Relaxed structures: Pm-3m SrTiO3(100) on R-3m YOF(0001)

5 cells of SrTiO3(100) on 6 of YOF(0001), with [010] along [1-210]; the film is strained by +0.8% and −3.0% in the plane and +0.9% along its normal. The learned potential PET-MAD placed the film on the substrate, for up to three pairs of terminations. DFT then relaxed up to 6 Å on each side of the interface, with the rest of the substrate held and the rest of the film rigid, and the same atoms of each slab alone.

The interface (36 F, 111 O, 25 Sr, 25 Ti and 36 Y atoms), relaxed in r2SCAN+rVV10:
233
Lattice="3.786 0 0 0 19.6728 0 0 0 51.2" pbc="T T F"
F 1.896 1.097 6.748
F 0.003 4.375 6.748
F 1.896 7.654 6.748
F 0.003 10.933 6.748
F 1.896 14.212 6.748
F 0.003 17.491 6.748
Y 0 2.186 7.811
Y 1.893 5.464 7.811
Y 0 8.743 7.811
Y 1.893 12.022 7.811
Y 0 15.301 7.811
Y 1.893 18.579 7.811
O 0.002 0 8.382
O 1.895 3.279 8.382
O 0.002 6.558 8.382
O 1.895 9.836 8.382
O 0.002 13.115 8.382
O 1.895 16.394 8.382
O 0.001 2.186 10.066
O 1.894 5.465 10.066
O 0.001 8.744 10.066
O 1.894 12.023 10.066
O 0.001 15.302 10.066
O 1.894 18.58 10.066
Y 3.785 0.001 10.629
Y 1.892 3.279 10.629
Y 3.785 6.558 10.629
Y 1.892 9.837 10.629
Y 3.785 13.116 10.629
Y 1.892 16.395 10.629
F 1.893 1.093 11.688
F 0 4.372 11.688
F 1.893 7.651 11.688
F 0 10.929 11.688
F 1.893 14.208 11.688
F 0 17.487 11.688
F 0 0 13.045
F 1.893 3.279 13.045
F 0 6.558 13.045
F 1.893 9.836 13.045
F 0 13.115 13.045
F 1.893 16.394 13.045
Y 1.893 1.093 14.091
Y 0 4.372 14.091
Y 1.893 7.651 14.091
Y 0 10.929 14.091
Y 1.893 14.208 14.091
Y 0 17.487 14.091
O 0 2.186 14.647
O 1.893 5.465 14.647
O 0 8.743 14.647
O 1.893 12.022 14.647
O 0 15.301 14.647
O 1.893 18.58 14.647
O 1.893 1.093 16.364
O 0 4.372 16.364
O 1.893 7.651 16.364
O 0 10.929 16.364
O 1.893 14.208 16.364
O 0 17.487 16.364
Y 0 2.186 16.919
Y 1.893 5.465 16.919
Y 0 8.743 16.919
Y 1.893 12.022 16.919
Y 0 15.301 16.919
Y 1.893 18.58 16.919
F 0 0 17.966
F 1.893 3.279 17.966
F 0 6.558 17.966
F 1.893 9.836 17.966
F 0 13.115 17.966
F 1.893 16.394 17.966
F 0 2.141 19.345
F 1.886 5.446 19.293
F 3.785 8.77 19.29
F 1.892 12.063 19.34
F 0.002 15.321 19.4
F 1.899 18.553 19.398
Y 3.781 6.546 20.292
Y 1.893 9.846 20.321
Y 1.882 3.25 20.368
Y 3.784 13.13 20.418
Y 1.903 16.407 20.496
Y 0.007 19.668 20.476
O 1.89 7.656 20.826
O 3.772 4.36 20.878
O 3.785 10.935 20.913
O 1.901 1.078 21.011
O 1.89 14.21 21.034
O 0.011 17.493 21.088
O 0.002 6.574 22.495
O 1.861 3.312 22.6
O 1.889 9.803 22.555
O 0 13.052 22.693
O 0.018 0.061 22.765
O 1.903 16.378 22.781
Y 0 4.438 23.12
Y 1.875 7.632 23.056
Y 0.015 10.842 23.152
Y 1.881 1.173 23.302
Y 1.869 14.136 23.292
Y 0.044 17.492 23.367
F 1.972 5.551 24.103
F 3.69 8.608 24.167
F 3.636 2.448 24.318
F 1.989 11.818 24.295
F 3.706 15.22 24.344
F 2.01 18.682 24.355
O 1.086 1.408 26.581
O 0.879 5.389 26.61
O 1.025 9.408 26.62
O 1.002 13.355 26.602
O 0.896 17.213 26.579
Sr 2.885 3.407 26.784
Sr 2.917 7.409 26.793
Sr 2.81 11.361 26.807
Sr 2.915 15.271 26.82
Sr 2.843 19.163 26.808
Ti 0.996 1.468 28.528
O 0.983 3.434 28.546
Ti 0.973 5.41 28.511
O 0.98 7.391 28.538
Ti 0.984 9.365 28.527
Ti 0.979 13.302 28.539
Ti 0.967 17.221 28.544
O 2.9 1.48 28.566
O 2.851 5.419 28.583
O 2.883 9.359 28.587
O 0.98 11.344 28.575
O 2.876 13.3 28.58
O 0.974 15.27 28.602
O 2.851 17.228 28.57
O 0.981 19.181 28.589
O 0.999 1.481 30.536
O 0.962 5.414 30.541
O 0.988 9.358 30.545
O 0.982 13.298 30.546
O 0.963 17.228 30.542
Sr 2.873 3.461 30.573
Sr 2.87 7.382 30.573
Sr 2.875 11.317 30.583
Sr 2.868 15.253 30.588
Sr 2.874 19.194 30.584
Ti 0.979 1.486 32.499
O 2.872 1.486 32.499
O 0.979 3.453 32.499
Ti 0.979 5.42 32.499
O 2.872 5.42 32.499
O 0.979 7.388 32.499
Ti 0.979 9.355 32.499
O 2.872 9.355 32.499
O 0.979 11.322 32.499
Ti 0.979 13.289 32.499
O 2.872 13.289 32.499
O 0.979 15.257 32.499
Ti 0.979 17.224 32.499
O 2.872 17.224 32.499
O 0.979 19.191 32.499
O 0.979 1.486 34.468
Sr 2.872 3.453 34.468
O 0.979 5.42 34.468
Sr 2.872 7.388 34.468
O 0.979 9.355 34.468
Sr 2.872 11.322 34.468
O 0.979 13.289 34.468
Sr 2.872 15.257 34.468
O 0.979 17.224 34.468
Sr 2.872 19.191 34.468
Ti 0.979 1.486 36.436
O 2.872 1.486 36.436
O 0.979 3.453 36.436
Ti 0.979 5.42 36.436
O 2.872 5.42 36.436
O 0.979 7.388 36.436
Ti 0.979 9.355 36.436
O 2.872 9.355 36.436
O 0.979 11.322 36.436
Ti 0.979 13.289 36.436
O 2.872 13.289 36.436
O 0.979 15.257 36.436
Ti 0.979 17.224 36.436
O 2.872 17.224 36.436
O 0.979 19.191 36.436
O 0.979 1.486 38.404
Sr 2.872 3.453 38.404
O 0.979 5.42 38.404
Sr 2.872 7.388 38.404
O 0.979 9.355 38.404
Sr 2.872 11.322 38.404
O 0.979 13.289 38.404
Sr 2.872 15.257 38.404
O 0.979 17.224 38.404
Sr 2.872 19.191 38.404
Ti 0.973 1.428 40.343
Ti 0.973 5.362 40.343
Ti 0.973 9.297 40.343
Ti 0.973 13.231 40.343
Ti 0.973 17.166 40.343
O 2.874 1.561 40.365
O 0.982 3.499 40.354
O 2.874 5.495 40.365
O 0.982 7.433 40.354
O 2.874 9.43 40.365
O 0.982 11.368 40.354
O 2.874 13.364 40.365
O 0.982 15.303 40.354
O 2.874 17.299 40.365
O 0.982 19.237 40.354
O 0.98 1.514 42.323
O 0.98 5.449 42.323
O 0.98 9.384 42.323
O 0.98 13.318 42.323
O 0.98 17.253 42.323
Sr 2.872 3.402 42.41
Sr 2.872 7.337 42.41
Sr 2.872 11.271 42.41
Sr 2.872 15.206 42.41
Sr 2.872 19.141 42.41
Ti 0.982 1.402 44.179
O 0.981 3.52 44.199
Ti 0.982 5.337 44.179
O 0.981 7.455 44.199
Ti 0.982 9.271 44.179
O 0.981 11.389 44.199
Ti 0.982 13.206 44.179
O 0.981 15.324 44.199
Ti 0.982 17.14 44.179
O 0.981 19.259 44.199
O 2.874 1.563 44.369
O 2.874 5.497 44.369
O 2.874 9.432 44.369
O 2.874 13.366 44.369
O 2.874 17.301 44.369

The strained slab of Pm-3m SrTiO3(100) alone (75 O, 25 Sr and 25 Ti atoms), relaxed in r2SCAN+rVV10:
125
Lattice="3.786 0 0 0 19.6728 0 0 0 32" pbc="T T F"
O 0.978 1.477 7.117
O 0.978 5.412 7.117
O 0.978 9.346 7.117
O 0.978 13.281 7.117
O 0.978 17.216 7.117
Sr 2.869 3.445 7.312
Sr 2.869 7.38 7.312
Sr 2.869 11.314 7.312
Sr 2.869 15.249 7.312
Sr 2.869 19.183 7.312
Ti 0.976 1.478 9.037
Ti 0.976 5.412 9.037
Ti 0.976 9.347 9.037
Ti 0.976 13.281 9.037
Ti 0.976 17.216 9.037
O 2.87 1.477 9.084
O 0.978 3.445 9.075
O 2.87 5.412 9.084
O 0.978 7.379 9.075
O 2.87 9.346 9.084
O 0.978 11.314 9.075
O 2.87 13.281 9.084
O 0.978 15.248 9.075
O 2.87 17.215 9.084
O 0.978 19.183 9.075
O 0.978 1.478 11.052
Sr 2.87 3.445 11.093
O 0.978 5.412 11.052
Sr 2.87 7.38 11.093
O 0.978 9.347 11.052
Sr 2.87 11.314 11.093
O 0.978 13.282 11.052
Sr 2.87 15.249 11.093
O 0.978 17.216 11.052
Sr 2.87 19.183 11.093
Ti 0.977 1.478 13.007
O 2.87 1.478 13.007
O 0.977 3.445 13.007
Ti 0.977 5.413 13.007
O 2.87 5.413 13.007
O 0.977 7.38 13.007
Ti 0.977 9.347 13.007
O 2.87 9.347 13.007
O 0.977 11.314 13.007
Ti 0.977 13.282 13.007
O 2.87 13.282 13.007
O 0.977 15.249 13.007
Ti 0.977 17.216 13.007
O 2.87 17.216 13.007
O 0.977 19.184 13.007
O 0.977 1.478 14.976
Sr 2.87 3.445 14.976
O 0.977 5.413 14.976
Sr 2.87 7.38 14.976
O 0.977 9.347 14.976
Sr 2.87 11.314 14.976
O 0.977 13.282 14.976
Sr 2.87 15.249 14.976
O 0.977 17.216 14.976
Sr 2.87 19.184 14.976
Ti 0.977 1.478 16.944
O 2.87 1.478 16.944
O 0.977 3.445 16.944
Ti 0.977 5.413 16.944
O 2.87 5.413 16.944
O 0.977 7.38 16.944
Ti 0.977 9.347 16.944
O 2.87 9.347 16.944
O 0.977 11.314 16.944
Ti 0.977 13.282 16.944
O 2.87 13.282 16.944
O 0.977 15.249 16.944
Ti 0.977 17.216 16.944
O 2.87 17.216 16.944
O 0.977 19.184 16.944
O 0.977 1.478 18.912
Sr 2.87 3.445 18.912
O 0.977 5.413 18.912
Sr 2.87 7.38 18.912
O 0.977 9.347 18.912
Sr 2.87 11.314 18.912
O 0.977 13.282 18.912
Sr 2.87 15.249 18.912
O 0.977 17.216 18.912
Sr 2.87 19.184 18.912
Ti 0.972 1.42 20.851
O 2.873 1.553 20.873
O 0.981 3.491 20.862
Ti 0.972 5.355 20.851
O 2.873 5.488 20.873
O 0.981 7.426 20.862
Ti 0.972 9.289 20.851
O 2.873 9.422 20.873
O 0.981 11.36 20.862
Ti 0.972 13.224 20.851
O 2.873 13.357 20.873
O 0.981 15.295 20.862
Ti 0.972 17.158 20.851
O 2.873 17.291 20.873
O 0.981 19.23 20.862
O 0.979 1.507 22.831
O 0.979 5.441 22.831
O 0.979 9.376 22.831
O 0.979 13.31 22.831
O 0.979 17.245 22.831
Sr 2.871 3.395 22.918
Sr 2.871 7.329 22.918
Sr 2.871 11.264 22.918
Sr 2.871 15.199 22.918
Sr 2.871 19.133 22.918
Ti 0.981 1.395 24.687
O 0.979 3.513 24.707
Ti 0.981 5.329 24.687
O 0.979 7.447 24.707
Ti 0.981 9.264 24.687
O 0.979 11.382 24.707
Ti 0.981 13.198 24.687
O 0.979 15.316 24.707
Ti 0.981 17.133 24.687
O 0.979 19.251 24.707
O 2.872 1.555 24.877
O 2.872 5.49 24.877
O 2.872 9.424 24.877
O 2.872 13.359 24.877
O 2.872 17.293 24.877

The interface (36 F, 111 O, 25 Sr, 25 Ti and 36 Y atoms), relaxed in r2SCAN+rVV10:
233
Lattice="3.786 0 0 0 19.6728 0 0 0 51.2" pbc="T T F"
F 1.896 1.097 6.889
F 0.003 4.375 6.889
F 1.896 7.654 6.889
F 0.003 10.933 6.889
F 1.896 14.212 6.889
F 0.003 17.491 6.889
Y 0 2.186 7.952
Y 1.893 5.464 7.952
Y 0 8.743 7.952
Y 1.893 12.022 7.952
Y 0 15.301 7.952
Y 1.893 18.579 7.952
O 0.002 0 8.523
O 1.895 3.279 8.523
O 0.002 6.558 8.523
O 1.895 9.836 8.523
O 0.002 13.115 8.523
O 1.895 16.394 8.523
O 0.001 2.186 10.208
O 1.894 5.465 10.208
O 0.001 8.744 10.208
O 1.894 12.023 10.208
O 0.001 15.302 10.208
O 1.894 18.58 10.208
Y 3.785 0.001 10.77
Y 1.892 3.279 10.77
Y 3.785 6.558 10.77
Y 1.892 9.837 10.77
Y 3.785 13.116 10.77
Y 1.892 16.395 10.77
F 1.893 1.093 11.83
F 0 4.372 11.83
F 1.893 7.651 11.83
F 0 10.929 11.83
F 1.893 14.208 11.83
F 0 17.487 11.83
F 0 0 13.186
F 1.893 3.279 13.186
F 0 6.558 13.186
F 1.893 9.836 13.186
F 0 13.115 13.186
F 1.893 16.394 13.186
Y 1.893 1.093 14.232
Y 0 4.372 14.232
Y 1.893 7.651 14.232
Y 0 10.929 14.232
Y 1.893 14.208 14.232
Y 0 17.487 14.232
O 0 2.186 14.788
O 1.893 5.465 14.788
O 0 8.743 14.788
O 1.893 12.022 14.788
O 0 15.301 14.788
O 1.893 18.58 14.788
O 1.893 1.093 16.505
O 0 4.372 16.505
O 1.893 7.651 16.505
O 0 10.929 16.505
O 1.893 14.208 16.505
O 0 17.487 16.505
Y 0 2.186 17.061
Y 1.893 5.465 17.061
Y 0 8.743 17.061
Y 1.893 12.022 17.061
Y 0 15.301 17.061
Y 1.893 18.58 17.061
F 0 0 18.107
F 1.893 3.279 18.107
F 0 6.558 18.107
F 1.893 9.836 18.107
F 0 13.115 18.107
F 1.893 16.394 18.107
F 1.893 5.453 19.439
F 0.001 8.758 19.442
F 0 2.157 19.482
F 1.893 12.033 19.474
F 0 15.344 19.528
F 1.893 18.549 19.521
Y 1.893 3.263 20.503
Y 0.002 6.559 20.463
Y 1.893 9.801 20.486
Y 0 13.139 20.502
Y 1.893 16.421 20.636
Y 0 19.67 20.59
O 0.001 4.378 21.027
O 1.894 7.645 21.015
O 1.893 1.067 21.112
O 0 10.914 21.05
O 1.893 14.214 21.104
O 0.001 17.518 21.236
O 1.894 3.268 22.723
O 0.002 6.597 22.682
O 3.786 13.079 22.74
O 1.893 9.771 22.76
O 0 0.142 22.901
O 1.894 16.334 22.914
Y 3.786 10.903 23.233
Y 0.001 4.46 23.266
Y 1.895 7.59 23.326
Y 1.892 1.168 23.379
Y 1.893 14.13 23.362
Y 0.001 17.497 23.538
F 1.895 5.452 24.168
F 1.892 11.954 24.239
F 1.893 18.654 24.28
F 0.002 8.499 24.473
F 0.002 15.094 24.482
F 0.003 2.604 24.607
O 0.004 17.208 26.114
O 1.897 7.411 26.263
O 0.004 5.187 26.428
O 1.897 15.22 26.544
Ti 0.002 15.403 26.546
O 1.897 3.223 26.627
Ti 0.004 3.394 26.59
Ti 0.004 7.659 26.569
O 0.005 13.28 26.66
O 0.005 1.259 26.802
O 1.899 11.273 26.776
Ti 0.004 19.139 26.834
O 0.005 9.408 26.889
Ti 0.004 11.478 26.858
O 1.898 19.023 26.896
Sr 1.897 5.423 28.216
O 0.004 7.277 28.418
Sr 1.898 1.503 28.517
Sr 1.897 13.456 28.467
O 0.004 15.399 28.486
O 0.004 3.454 28.555
Sr 1.897 9.425 28.616
Sr 1.898 17.209 28.645
O 0.006 11.443 28.669
O 0.005 18.915 28.668
O 0.005 1.427 30.492
Ti 0.004 3.524 30.49
Ti 0.004 7.388 30.518
O 1.898 7.359 30.464
O 0.005 9.308 30.489
O 1.898 15.194 30.488
O 1.898 3.385 30.553
O 0.005 5.408 30.551
O 1.898 11.261 30.602
Ti 0.004 11.397 30.596
O 0.005 13.286 30.579
Ti 0.004 15.309 30.569
O 0.005 17.157 30.641
O 1.898 19.111 30.592
Ti 0.004 19.243 30.586
Sr 1.898 1.486 32.503
O 0.005 3.453 32.503
Sr 1.898 5.42 32.503
O 0.005 7.388 32.503
Sr 1.898 9.355 32.503
O 0.005 11.322 32.503
Sr 1.898 13.289 32.503
O 0.005 15.257 32.503
Sr 1.898 17.224 32.503
O 0.005 19.191 32.503
O 0.005 1.486 34.471
Ti 0.005 3.453 34.471
O 1.898 3.453 34.471
O 0.005 5.42 34.471
Ti 0.005 7.388 34.471
O 1.898 7.388 34.471
O 0.005 9.355 34.471
Ti 0.005 11.322 34.471
O 1.898 11.322 34.471
O 0.005 13.289 34.471
Ti 0.005 15.257 34.471
O 1.898 15.257 34.471
O 0.005 17.224 34.471
Ti 0.005 19.191 34.471
O 1.898 19.191 34.471
Sr 1.898 1.486 36.439
O 0.005 3.453 36.439
Sr 1.898 5.42 36.439
O 0.005 7.388 36.439
Sr 1.898 9.355 36.439
O 0.005 11.322 36.439
Sr 1.898 13.289 36.439
O 0.005 15.257 36.439
Sr 1.898 17.224 36.439
O 0.005 19.191 36.439
O 0.005 1.486 38.407
Ti 0.005 3.453 38.407
O 1.898 3.453 38.407
O 0.005 5.42 38.407
Ti 0.005 7.388 38.407
O 1.898 7.388 38.407
O 0.005 9.355 38.407
Ti 0.005 11.322 38.407
O 1.898 11.322 38.407
O 0.005 13.289 38.407
Ti 0.005 15.257 38.407
O 1.898 15.257 38.407
O 0.005 17.224 38.407
Ti 0.005 19.191 38.407
O 1.898 19.191 38.407
Sr 1.899 1.487 40.319
Sr 1.899 5.421 40.319
Sr 1.899 9.356 40.319
Sr 1.899 13.291 40.319
Sr 1.899 17.225 40.319
O 0.005 3.451 40.356
O 0.005 7.385 40.356
O 0.005 11.32 40.356
O 0.005 15.255 40.356
O 0.005 19.189 40.356
O 0.005 1.481 42.341
O 1.898 3.446 42.324
O 0.005 5.416 42.341
O 1.898 7.381 42.324
O 0.005 9.351 42.341
O 1.898 11.316 42.324
O 0.005 13.285 42.341
O 1.898 15.25 42.324
O 0.005 17.22 42.341
O 1.898 19.185 42.324
Ti 0.005 3.458 42.376
Ti 0.005 7.392 42.376
Ti 0.005 11.327 42.376
Ti 0.005 15.261 42.376
Ti 0.005 19.196 42.376
Sr 1.899 1.49 44.101
Sr 1.899 5.424 44.101
Sr 1.899 9.359 44.101
Sr 1.899 13.293 44.101
Sr 1.899 17.228 44.101
O 0.004 3.449 44.293
O 0.004 7.383 44.293
O 0.004 11.318 44.293
O 0.004 15.253 44.293
O 0.004 19.187 44.293

The strained slab of Pm-3m SrTiO3(100) alone (75 O, 25 Sr and 25 Ti atoms), relaxed in r2SCAN+rVV10:
125
Lattice="3.786 0 0 0 19.6728 0 0 0 32" pbc="T T F"
O 1.9 3.367 7.129
O 1.9 7.302 7.129
O 1.9 11.236 7.129
O 1.9 15.171 7.129
O 1.9 19.105 7.129
O 0.007 1.409 7.296
Ti 0.007 3.528 7.305
O 0.007 5.343 7.295
Ti 0.006 7.462 7.305
O 0.007 9.278 7.296
Ti 0.006 11.397 7.305
O 0.007 13.213 7.295
Ti 0.006 15.331 7.305
O 0.007 17.147 7.295
Ti 0.007 19.266 7.305
Sr 1.9 1.523 9.067
Sr 1.9 5.458 9.067
Sr 1.9 9.392 9.067
Sr 1.899 13.327 9.067
Sr 1.9 17.261 9.067
O 0.007 3.419 9.162
O 0.007 7.353 9.162
O 0.007 11.288 9.162
O 0.007 15.222 9.162
O 0.007 19.157 9.162
O 0.007 1.442 11.139
O 1.9 3.389 11.127
Ti 0.007 3.502 11.144
O 0.007 5.377 11.139
O 1.9 7.323 11.128
Ti 0.007 7.436 11.144
O 0.007 9.312 11.139
O 1.9 11.258 11.128
Ti 0.007 11.371 11.144
O 0.007 13.246 11.139
O 1.9 15.192 11.127
Ti 0.007 15.305 11.144
O 0.007 17.181 11.139
O 1.9 19.127 11.127
Ti 0.007 19.24 11.144
Sr 1.9 1.482 13.088
O 0.006 3.449 13.088
Sr 1.9 5.416 13.088
O 0.006 7.384 13.088
Sr 1.9 9.351 13.088
O 0.006 11.318 13.088
Sr 1.9 13.285 13.088
O 0.006 15.253 13.088
Sr 1.9 17.22 13.088
O 0.006 19.187 13.088
O 0.006 1.482 15.056
Ti 0.006 3.449 15.056
O 1.9 3.449 15.056
O 0.006 5.416 15.056
Ti 0.006 7.384 15.056
O 1.9 7.384 15.056
O 0.006 9.351 15.056
Ti 0.006 11.318 15.056
O 1.9 11.318 15.056
O 0.006 13.285 15.056
Ti 0.006 15.253 15.056
O 1.9 15.253 15.056
O 0.006 17.22 15.056
Ti 0.006 19.187 15.056
O 1.9 19.187 15.056
Sr 1.9 1.482 17.024
O 0.006 3.449 17.024
Sr 1.9 5.416 17.024
O 0.006 7.384 17.024
Sr 1.9 9.351 17.024
O 0.006 11.318 17.024
Sr 1.9 13.285 17.024
O 0.006 15.253 17.024
Sr 1.9 17.22 17.024
O 0.006 19.187 17.024
O 0.006 1.482 18.992
Ti 0.006 3.449 18.992
O 1.9 3.449 18.992
O 0.006 5.416 18.992
Ti 0.006 7.384 18.992
O 1.9 7.384 18.992
O 0.006 9.351 18.992
Ti 0.006 11.318 18.992
O 1.9 11.318 18.992
O 0.006 13.285 18.992
Ti 0.006 15.253 18.992
O 1.9 15.253 18.992
O 0.006 17.22 18.992
Ti 0.006 19.187 18.992
O 1.9 19.187 18.992
Sr 1.901 1.483 20.904
O 0.006 3.447 20.941
Sr 1.901 5.417 20.904
O 0.006 7.381 20.941
Sr 1.901 9.352 20.904
O 0.006 11.316 20.941
Sr 1.901 13.287 20.904
O 0.006 15.25 20.941
Sr 1.901 17.221 20.904
O 0.006 19.185 20.941
O 0.006 1.477 22.926
O 1.9 3.442 22.909
O 0.006 5.412 22.926
O 1.9 7.377 22.909
O 0.006 9.346 22.926
O 1.9 11.312 22.909
O 0.006 13.281 22.926
O 1.9 15.246 22.909
O 0.006 17.215 22.926
O 1.9 19.181 22.909
Ti 0.007 3.454 22.962
Ti 0.007 7.388 22.962
Ti 0.007 11.323 22.962
Ti 0.007 15.257 22.962
Ti 0.007 19.192 22.962
Sr 1.901 1.485 24.686
Sr 1.901 5.42 24.686
Sr 1.901 9.354 24.686
Sr 1.901 13.289 24.686
Sr 1.901 17.224 24.686
O 0.005 3.445 24.878
O 0.005 7.379 24.878
O 0.005 11.314 24.878
O 0.005 15.248 24.878
O 0.005 19.183 24.878
